Relaxed point defects in La15Pt44B16 (P4/mmm)

Each is one defect in a periodic cell, named by the atoms that it adds and removes. Nearby atoms may have rearranged, and its site needn't be the most stable one. Unless it was free, the lattice is the bulk crystal's, which may come from another functional.

One interstitial C atom (B64CLa60Pt176), relaxed in r2SCAN with the lattice free:
301
Lattice="8.0834 0 0 8.0834 8.0834 0 -20.2084 -20.2084 77.0293" pbc="T T T"
La 6.099 2.056 -0.004
La 10.069 2.056 -0.004
C 8.084 4.041 -0.004
La 6.099 6.026 -0.004
La 10.069 6.026 -0.004
B 8.084 4.041 1.476
B 0.001 -0.001 1.743
B 4.043 -0.001 1.667
B 4.043 4.041 1.743
Pt 2.034 -0.001 2.523
Pt 6.051 -0.001 2.523
Pt 4.043 2.007 2.523
Pt 12.126 6.074 2.523
Pt 8.084 2.001 2.601
Pt 6.045 4.041 2.601
Pt 10.124 4.041 2.601
Pt 8.084 6.08 2.601
B 6.072 2.029 3.636
B 10.096 2.029 3.636
B 6.072 6.053 3.636
B 10.096 6.053 3.636
La 0.001 -0.001 5.234
La 4.043 -0.001 5.194
La 4.043 4.041 5.234
La 8.084 4.041 5.197
Pt 2.023 2.019 5.738
Pt 6.063 2.019 5.738
Pt 6.063 6.062 5.738
Pt 10.106 6.062 5.738
Pt 0.001 -2.021 7.82
Pt 4.043 -2.02 7.818
Pt 2.024 -0.001 7.818
Pt 6.062 -0.001 7.818
Pt 4.043 2.018 7.818
Pt 8.084 2.019 7.82
Pt 6.063 4.041 7.82
Pt 10.106 4.041 7.82
B 2.025 -2.018 8.757
B 6.06 -2.018 8.757
B 2.025 2.016 8.757
B 6.06 2.016 8.757
La 0.001 -0.001 10.315
La 4.043 -0.001 10.327
La 4.043 4.041 10.315
La 8.084 4.041 10.317
Pt -2.019 -2.023 10.877
Pt 2.021 -2.023 10.877
Pt 2.021 2.021 10.877
Pt 6.065 2.021 10.877
Pt 0.001 -2.022 12.947
Pt 4.043 -2.021 12.947
Pt 2.022 -0.001 12.947
Pt 6.063 -0.001 12.947
Pt 4.043 2.019 12.947
Pt 8.084 2.02 12.947
Pt 6.064 4.041 12.947
Pt 10.105 4.041 12.947
B -2.02 -2.021 13.894
B 2.022 -2.021 13.894
B 2.022 2.019 13.894
B 6.063 2.019 13.894
La -4.041 -4.043 15.446
La 0.001 -4.043 15.445
La 0.001 -0.001 15.446
La 4.043 -0.001 15.448
Pt -2.02 -2.022 16.019
Pt 2.022 -2.022 16.019
Pt 2.022 2.02 16.019
Pt 6.063 2.02 16.019
Pt -2.02 -4.043 18.088
Pt 2.022 -4.043 18.088
Pt 0.001 -2.022 18.088
Pt 4.043 -2.022 18.088
Pt 2.021 -0.001 18.088
Pt 6.064 -0.001 18.088
Pt 4.043 2.02 18.088
Pt 8.084 2.02 18.088
B -2.02 -2.022 19.034
B 2.022 -2.022 19.034
B 2.022 2.02 19.034
B 6.064 2.02 19.034
La -4.041 -4.043 20.585
La 0.001 -4.043 20.583
La 0.001 -0.001 20.585
La 4.043 -0.001 20.583
Pt -2.02 -2.022 21.155
Pt 2.022 -2.022 21.155
Pt 2.022 2.02 21.155
Pt 6.063 2.02 21.155
Pt -4.041 -6.064 23.226
Pt 0.001 -6.063 23.226
Pt -2.02 -4.043 23.226
Pt 2.022 -4.043 23.226
Pt 0.001 -2.022 23.226
Pt 4.043 -2.022 23.226
Pt 2.022 -0.001 23.226
Pt 6.063 -0.001 23.226
B -6.062 -6.063 24.17
B -2.02 -6.063 24.17
B -2.02 -2.022 24.17
B 2.022 -2.022 24.17
La -4.041 -4.043 25.725
La 0.001 -4.043 25.724
La 0.001 -0.001 25.725
La 4.043 -0.001 25.725
Pt -6.061 -6.064 26.292
Pt -2.02 -6.064 26.292
Pt -2.02 -2.022 26.292
Pt 2.022 -2.022 26.292
Pt -4.041 -6.064 28.361
Pt 0.001 -6.063 28.36
Pt -2.02 -4.043 28.36
Pt 2.022 -4.043 28.36
Pt 0.001 -2.022 28.36
Pt 4.043 -2.022 28.361
Pt 2.022 -0.001 28.361
Pt 6.064 -0.001 28.361
B -6.062 -6.063 29.304
B -2.02 -6.063 29.304
B -2.02 -2.022 29.304
B 2.022 -2.022 29.304
La -8.082 -8.084 30.878
La -4.041 -8.084 30.879
La -4.041 -4.043 30.878
La 0.001 -4.043 30.879
Pt -6.062 -6.063 31.424
Pt -2.02 -6.063 31.424
Pt -2.02 -2.022 31.424
Pt 2.022 -2.022 31.424
Pt -6.062 -8.084 33.484
Pt -2.02 -8.084 33.484
Pt -4.041 -6.064 33.484
Pt 0.001 -6.064 33.484
Pt -2.02 -4.043 33.484
Pt 2.022 -4.043 33.484
Pt 0.001 -2.022 33.484
Pt 4.043 -2.022 33.484
B -6.061 -6.064 34.442
B -2.02 -6.064 34.442
B -2.02 -2.022 34.442
B 2.022 -2.022 34.442
La -8.082 -8.084 36.013
La -4.041 -8.084 36.014
La -4.041 -4.043 36.013
La 0.001 -4.043 36.014
Pt -6.061 -6.064 36.545
Pt -2.02 -6.064 36.545
Pt -2.02 -2.022 36.545
Pt 2.022 -2.022 36.545
Pt -6.062 -8.084 38.511
Pt -2.02 -8.084 38.511
Pt -4.041 -6.063 38.511
Pt 0.001 -6.064 38.511
Pt -2.02 -4.043 38.511
Pt 2.022 -4.043 38.511
Pt 0.001 -2.022 38.511
Pt 4.043 -2.022 38.511
Pt -10.103 -10.105 40.477
Pt -6.062 -10.105 40.477
Pt -6.062 -6.064 40.477
Pt -2.02 -6.064 40.477
La -8.082 -8.084 41.009
La -4.041 -8.084 41.008
La -4.041 -4.043 41.009
La 0.001 -4.043 41.008
B -10.103 -10.105 42.58
B -6.062 -10.105 42.58
B -6.062 -6.063 42.58
B -2.02 -6.063 42.58
Pt -8.082 -10.105 43.539
Pt -4.041 -10.105 43.538
Pt -6.062 -8.084 43.538
Pt -2.02 -8.084 43.538
Pt -4.041 -6.063 43.538
Pt 0.001 -6.064 43.539
Pt -2.02 -4.043 43.539
Pt 2.022 -4.043 43.539
Pt -10.103 -10.105 45.598
Pt -6.061 -10.105 45.598
Pt -6.061 -6.064 45.598
Pt -2.02 -6.064 45.598
La -8.082 -8.084 46.144
La -4.041 -8.084 46.143
La -4.041 -4.043 46.144
La 0.001 -4.043 46.144
B -10.104 -10.105 47.719
B -6.061 -10.105 47.719
B -6.061 -6.064 47.719
B -2.02 -6.064 47.719
Pt -10.103 -12.126 48.661
Pt -6.062 -12.126 48.661
Pt -8.082 -10.105 48.661
Pt -4.041 -10.105 48.662
Pt -6.061 -8.084 48.662
Pt -2.02 -8.084 48.662
Pt -4.041 -6.064 48.662
Pt 0.001 -6.064 48.661
Pt -10.103 -10.105 50.73
Pt -6.062 -10.105 50.73
Pt -6.062 -6.063 50.73
Pt -2.02 -6.063 50.73
La -12.124 -12.126 51.298
La -8.082 -12.126 51.298
La -8.082 -8.084 51.298
La -4.041 -8.084 51.298
B -10.103 -10.105 52.853
B -6.061 -10.105 52.853
B -6.061 -6.064 52.853
B -2.02 -6.064 52.853
Pt -10.103 -12.126 53.796
Pt -6.062 -12.126 53.796
Pt -8.082 -10.105 53.796
Pt -4.041 -10.105 53.797
Pt -6.061 -8.084 53.797
Pt -2.02 -8.084 53.797
Pt -4.041 -6.064 53.797
Pt 0.001 -6.063 53.796
Pt -14.145 -14.147 55.867
Pt -10.103 -14.147 55.867
Pt -10.103 -10.105 55.867
Pt -6.062 -10.105 55.867
La -12.124 -12.126 56.437
La -8.082 -12.126 56.439
La -8.082 -8.084 56.437
La -4.041 -8.084 56.439
B -14.145 -14.147 57.989
B -10.103 -14.147 57.989
B -10.103 -10.105 57.989
B -6.061 -10.105 57.989
Pt -12.124 -14.147 58.934
Pt -8.082 -14.147 58.934
Pt -10.104 -12.126 58.934
Pt -6.061 -12.126 58.934
Pt -8.082 -10.105 58.934
Pt -4.041 -10.106 58.934
Pt -6.062 -8.084 58.934
Pt -2.02 -8.084 58.934
Pt -14.145 -14.147 61.004
Pt -10.103 -14.147 61.004
Pt -10.103 -10.105 61.004
Pt -6.062 -10.105 61.004
La -12.124 -12.126 61.576
La -8.082 -12.126 61.574
La -8.082 -8.084 61.576
La -4.041 -8.084 61.577
B -14.145 -14.147 63.128
B -10.103 -14.147 63.128
B -10.103 -10.106 63.128
B -6.062 -10.106 63.128
Pt -14.144 -16.168 64.075
Pt -10.104 -16.168 64.075
Pt -12.124 -14.147 64.075
Pt -8.082 -14.146 64.075
Pt -10.103 -12.126 64.075
Pt -6.062 -12.126 64.075
Pt -8.082 -10.106 64.075
Pt -4.041 -10.105 64.075
Pt -14.144 -14.148 66.145
Pt -10.104 -14.148 66.145
Pt -10.104 -10.104 66.145
Pt -6.06 -10.104 66.145
La -16.166 -16.168 66.708
La -12.124 -16.168 66.705
La -12.124 -12.126 66.708
La -8.082 -12.126 66.696
B -10.1 -14.143 68.266
B -6.065 -14.143 68.266
B -10.1 -10.109 68.266
B -6.065 -10.109 68.266
Pt -14.145 -16.168 69.203
Pt -10.103 -16.168 69.203
Pt -12.124 -14.146 69.203
Pt -8.082 -14.145 69.205
Pt -10.101 -12.126 69.205
Pt -6.063 -12.126 69.205
Pt -8.082 -10.107 69.205
Pt -4.041 -10.106 69.203
Pt -18.186 -18.189 71.284
Pt -14.146 -18.189 71.284
Pt -14.146 -14.146 71.284
Pt -10.102 -14.146 71.284
La -16.166 -16.168 71.788
La -12.124 -16.168 71.825
La -12.124 -12.126 71.788
La -8.082 -12.126 71.828
B -14.136 -18.18 73.387
B -10.112 -18.18 73.387
B -14.136 -14.156 73.387
B -10.112 -14.156 73.387
Pt -12.124 -18.207 74.422
Pt -14.164 -16.168 74.422
Pt -10.084 -16.168 74.422
Pt -12.124 -14.128 74.422
Pt -16.166 -18.201 74.499
Pt -8.082 -14.134 74.499
Pt -10.091 -12.126 74.499
Pt -6.074 -12.126 74.499
B -16.166 -16.168 75.279
B -12.124 -12.126 75.279
B -8.082 -12.126 75.355
B -12.124 -16.168 75.546
